Relaxed surfaces of As4Ga3Ge (I-42m)

Miller indices refer to the conventional cell with roughly a = 5.7 Å, c = 11.4 Å. A slab's termination, or an adsorbate's site, needn't be the most stable one. Unless it was free, the lattice is the bulk crystal's, which may come from another functional.

A (001) slab (24 As, 18 Ga and 6 Ge atoms), relaxed in r2SCAN+rVV10 with the first 24 atoms held:
48
Lattice="8.0937 0 0 0 8.0937 0 0 0 29.5844" pbc="T T F"
As 4.047 1.975 11.221
As 0 2.072 11.221
As 0 6.022 11.221
As 4.047 6.119 11.221
Ge 0 0 12.667
Ga 4.047 0 12.667
Ga 0 4.047 12.667
Ge 4.047 4.047 12.667
As 2.072 0 14.113
As 6.022 0 14.113
As 1.975 4.047 14.113
As 6.119 4.047 14.113
Ga 2.023 2.023 15.515
Ga 6.07 2.023 15.515
Ga 2.023 6.07 15.515
Ga 6.07 6.07 15.515
As 0 1.975 16.918
As 4.047 2.072 16.918
As 4.047 6.022 16.918
As 0 6.119 16.918
Ga 0 0 18.364
Ge 4.047 0 18.364
Ge 0 4.047 18.364
Ga 4.047 4.047 18.364
Ge 4.047 0.499 6.784
Ge 0 3.547 6.784
Ga 0 1.1 7.519
Ga 4.047 2.946 7.519
As 2.069 0.053 8.378
As 6.025 0.053 8.378
As 1.978 3.994 8.378
As 6.116 3.994 8.378
Ga 2.023 6.07 9.755
Ga 6.07 6.07 9.755
Ga 2.023 2.023 9.856
Ga 6.07 2.023 9.856
As 2.083 0 19.749
As 6.011 0 19.749
As 1.964 4.047 19.749
As 6.13 4.047 19.749
Ga 2.023 2.023 21.247
Ga 6.07 2.023 21.247
Ga 2.023 6.07 21.247
Ga 6.07 6.07 21.247
As 0 1.281 22.538
As 4.047 2.765 22.538
As 4.047 5.328 22.539
As 0 6.812 22.539

A (102) slab (24 As, 18 Ga and 6 Ge atoms), relaxed in r2SCAN+rVV10:
48
Lattice="5.7231 0 0 0 16.1502 0 0 0 24.1132" pbc="T T F"
As 4.238 2.068 6.832
Ge 0.22 3.995 6.778
As 4.193 14.126 6.838
As 4.254 5.934 6.867
As 4.179 10.047 6.911
Ga 5.318 0.039 7.503
Ga 5.325 7.964 7.546
Ga 5.315 12.106 7.581
Ga 2.996 2.076 8.919
Ga 2.979 5.921 8.933
As 1.515 0.023 9.048
As 1.455 4 9.015
Ge 2.895 10.036 9.011
Ga 2.945 14.147 8.95
As 1.506 7.963 9.082
As 1.503 12.118 9.093
As 4.367 2.004 11.015
As 4.372 5.983 11.013
As 4.357 10.048 11.047
As 4.343 14.109 11.018
Ga 0.138 3.988 11.051
Ga 0.065 8.008 11.074
Ga 0.045 12.086 11.074
Ge 0.092 16.14 11.071
Ge 2.954 5.983 13.042
Ga 2.907 10.036 13.039
Ga 2.926 14.115 13.04
Ga 2.999 1.985 13.062
As 1.505 3.968 13.098
As 1.481 8.014 13.095
As 1.495 12.075 13.066
As 1.51 16.14 13.1
As 4.364 10.005 15.02
As 4.367 14.16 15.031
As 4.316 1.973 15.099
As 4.377 5.949 15.065
Ge 0.034 12.087 15.102
Ga 0.117 0.051 15.18
Ga 0.134 3.896 15.195
Ga 0.084 7.976 15.163
Ga 2.453 10.017 16.533
Ga 2.457 5.934 16.61
Ga 2.463 14.159 16.568
As 1.392 0.038 17.246
As 1.318 12.076 17.203
Ge 3.081 1.977 17.335
As 1.376 3.905 17.281
As 1.331 7.997 17.275

A (211) slab (20 As, 15 Ga and 5 Ge atoms), relaxed in r2SCAN+rVV10 with the first 14 atoms held:
40
Lattice="6.9879 0 0 -0.043 10.6928 0 0 0 26.0942" pbc="T T F"
As 3.479 6.135 10.988
Ga 4.644 1.522 11.34
As 2.322 2.237 11.633
Ga 3.451 8.395 11.964
As 1.136 9.152 12.326
Ge 2.301 4.576 12.589
As 6.91 5.364 12.911
Ga 1.15 0.756 13.213
As 5.823 1.55 13.485
Ga 6.945 7.63 13.837
As 4.622 8.345 14.13
Ga 5.795 3.81 14.462
As 3.479 4.567 14.824
Ge 4.601 10.683 15.086
As 3.182 7.507 7.129
Ge 4.75 3.481 7.483
Ga 5.002 6.017 7.733
As 2.244 3.77 7.764
As 0.99 10.643 8.448
Ga 3.082 9.394 8.563
Ga 2.149 5.955 8.799
As 6.864 6.857 9.197
Ga 1.218 2.28 9.4
As 5.83 3.036 9.793
Ge -0.019 9.159 10.104
As 4.622 9.923 10.416
Ga 5.797 5.268 10.756
As 2.313 0.816 15.301
Ga 3.469 6.878 15.787
As 1.108 7.613 16.016
Ga 2.252 3.012 16.423
As 6.888 3.958 16.678
Ga 1.339 9.917 16.882
As 6.024 0.013 17.182
Ga 5.388 2.301 17.66
Ge 0.011 6.27 17.922
As 4.502 6.803 17.997
Ga 4.331 9.201 18.188
As 3.196 2.341 18.642
As 2.512 10.607 18.963

A (114) slab (20 As, 15 Ga and 5 Ge atoms), relaxed in r2SCAN+rVV10 with the first 16 atoms held:
40
Lattice="8.0937 0 0 4.0469 9.8976 0 0 0 24.4319" pbc="T T F"
Ga 2.023 3.294 10.474
Ga 6.07 3.294 10.474
As 6.119 5.756 10.456
As 10.069 5.756 10.456
Ge 4.047 6.588 11.639
Ga 8.094 6.588 11.639
As 4.047 9.115 11.629
As 8.094 9.035 11.685
As 2.072 2.447 12.786
As 6.022 2.447 12.786
Ga 6.07 9.882 12.803
Ga 10.117 9.882 12.803
Ga 4.047 3.279 13.968
Ge 8.094 3.279 13.968
As 4.047 5.726 14.014
As 8.094 5.806 13.958
As 4.074 5.951 6.82
Ge 7.482 3.376 7.136
As 8.036 5.686 7.533
Ga 5.029 3.886 7.575
As 10.089 9.14 7.959
As 6.098 9.302 7.97
Ga 10.223 6.67 8.142
Ga 5.973 6.881 8.092
Ga 4.025 9.806 9.231
As 4.043 2.406 9.348
Ge 8.118 9.767 9.293
As 8.074 2.407 9.399
As 6.077 9.088 15.128
As 10.112 9.091 15.129
Ga 6.134 6.617 15.177
Ga 10.05 6.618 15.181
As 8.091 2.139 16.166
As 4.039 2.475 16.316
Ge 8.093 9.672 16.58
Ga 1.865 3.594 16.809
Ga 6.219 3.593 16.801
Ga 4.047 9.471 16.785
As 6.828 5.817 17.481
As 9.352 5.818 17.485

A (215) slab (28 As, 21 Ga and 7 Ge atoms), relaxed in r2SCAN+rVV10 with the first 20 atoms held:
56
Lattice="10.6929 0 0 -3.035 10.2532 0 0 0 25.6552" pbc="T T F"
As 3.04 9.651 10.787
Ga 3.815 0.345 11.026
As 5.328 6.383 11.286
Ga 3.063 7.296 11.452
As 7.644 3.134 11.659
Ga 5.346 3.993 11.877
As 6.933 10.015 12.076
Ge 7.63 0.691 12.303
As -1.555 6.694 12.489
Ga 6.878 7.641 12.728
As 0.734 3.426 12.988
Ga 9.161 4.338 13.154
As 3.049 0.176 13.361
Ga 0.752 1.036 13.579
As 2.339 7.057 13.778
Ge 0 7.986 14.005
As 4.544 3.737 14.191
Ga 2.283 4.684 14.43
As 6.832 0.469 14.69
Ga 4.567 1.381 14.856
As 2.386 8.696 7.009
As 4.78 5.46 7.337
As 7.016 2.08 7.709
Ge 0.673 10.238 7.73
Ga 2.771 6.586 8.084
As 6.221 9.013 8.105
Ga 5.052 3.265 8.385
As 8.422 5.732 8.533
Ga 3.971 9.982 8.48
As 0.054 2.455 8.934
Ge 6.206 6.7 8.954
Ga 8.439 3.356 9.283
As -0.769 9.339 9.555
Ga 10.619 0.081 9.677
As 1.46 5.994 10.044
Ga -0.868 6.928 10.112
As 3.773 2.745 10.429
Ge 1.416 3.578 10.599
As 6.19 7.499 15.082
Ga 3.865 8.309 15.303
As 8.351 4.069 15.466
Ge 6.084 5.102 15.634
As -0.044 0.738 15.868
Ga 8.396 1.656 16.29
As -0.869 7.845 16.345
Ga -0.594 5.455 16.423
As 1.485 4.281 16.75
As 3.681 1.157 17.156
Ga 1.122 9.004 17.193
Ga 7.33 8.687 17.251
Ga 3.242 5.789 17.524
Ge 1.24 1.878 17.686
As 3.32 8.212 17.727
Ga 5.676 2.423 17.949
As 5.472 4.883 17.978
As 7.601 1.232 18.479

A (111) slab (24 As, 18 Ga and 6 Ge atoms), relaxed in r2SCAN+rVV10 with the first 20 atoms held:
48
Lattice="8.0937 0 0 -4.0469 12.091 0 0 0 24.9422" pbc="T T F"
Ga 0 6.723 10.345
Ge 4.047 6.723 10.345
As 4.047 2.056 10.783
As 0 2.024 10.875
Ga 2.023 3.361 11.299
Ga 6.07 3.361 11.299
As -2.072 10.728 11.768
As 2.072 10.728 11.768
Ga 0 0 12.252
Ge 4.047 0 12.252
As 0 7.424 12.69
As 4.047 7.392 12.782
Ga -2.023 8.73 13.205
Ga 2.023 8.73 13.205
As 2.072 4.006 13.675
As 6.022 4.006 13.675
Ge 0 5.368 14.159
Ga 4.047 5.368 14.159
As 0 0.702 14.597
As 4.047 0.669 14.689
As 4.047 3.094 6.841
As 0 3.056 6.991
Ga 2.076 3.992 7.861
Ga 6.018 3.992 7.861
As -2.059 11.907 7.886
As 2.059 11.907 7.886
Ga 4.047 1.107 8.423
Ge 0 1.106 8.529
As 0 8.606 8.812
As 4.047 8.612 8.841
Ga -1.993 9.93 9.385
Ga 1.993 9.93 9.385
As 2.028 5.36 9.891
As 6.066 5.36 9.891
Ga 2.031 1.999 15.169
Ga 6.063 1.999 15.169
As -1.988 9.606 15.529
As 1.988 9.606 15.529
Ga -2.1 7.395 16.36
Ga 2.1 7.395 16.36
Ge 4.047 10.894 16.354
As 0 6.055 16.544
As 4.047 5.959 16.556
Ga 0 11.004 16.717
Ga 0 3.617 17.4
As 2.118 2.502 17.56
As 5.976 2.502 17.56
Ge 4.047 4.013 18.27

A (321) slab (28 As, 21 Ga and 7 Ge atoms), relaxed in r2SCAN+rVV10 with the first 22 atoms held:
56
Lattice="6.9879 0 0 2.2576 16.9849 0 0 0 25.522" pbc="T T F"
As 2.279 13.567 10.691
Ga 5.795 5.926 10.9
As 3.479 6.751 11.053
Ge 2.258 16.021 11.293
As 6.867 16.848 11.496
Ga 3.451 9.13 11.686
As 8.124 9.932 11.933
Ga 4.644 2.24 12.079
As 2.322 2.99 12.263
Ga 8.095 12.334 12.472
As 5.78 13.159 12.625
Ge 2.301 5.444 12.865
As 6.91 6.271 13.068
Ga 5.752 15.539 13.258
As 3.436 16.34 13.505
Ga 6.945 8.648 13.652
As 4.622 9.398 13.836
Ga 1.15 1.758 14.045
As 5.823 2.583 14.197
Ge 4.601 11.852 14.438
As 2.222 12.68 14.641
Ga 5.795 4.962 14.831
As 3.157 7.556 7.016
Ga 4.983 6.137 7.789
Ge 4.757 3.604 7.946
As 7.957 10.767 7.875
As 2.245 3.938 8.181
Ga 3.117 9.6 8.211
As 5.607 14.047 8.509
Ga 2.166 6.239 8.915
Ga 7.696 12.931 8.967
As 6.864 7.185 9.095
As 0.996 0.285 9.427
Ga 5.373 16.14 9.714
Ge 6.95 9.551 9.755
As 4.627 10.417 9.947
Ga 1.203 2.759 10.057
As 5.805 3.544 10.294
Ga 4.647 12.853 10.43
As 3.439 5.755 15.034
Ga 2.225 15.047 15.341
As 6.87 16.01 15.43
Ga 3.45 8.168 15.689
As 8.098 8.934 15.795
Ge 4.717 1.519 16.28
As 2.201 1.917 16.257
Ga 1.798 4.302 16.286
Ga 8.305 11.291 16.403
As 5.973 12.155 16.497
Ga 5.366 14.509 16.647
As 6.727 5.282 17.067
As 3.178 14.675 17.628
Ga 4.335 10.772 17.703
Ge 7.052 7.724 17.788
As 4.553 8.386 17.851
As 2.542 12.303 18.31
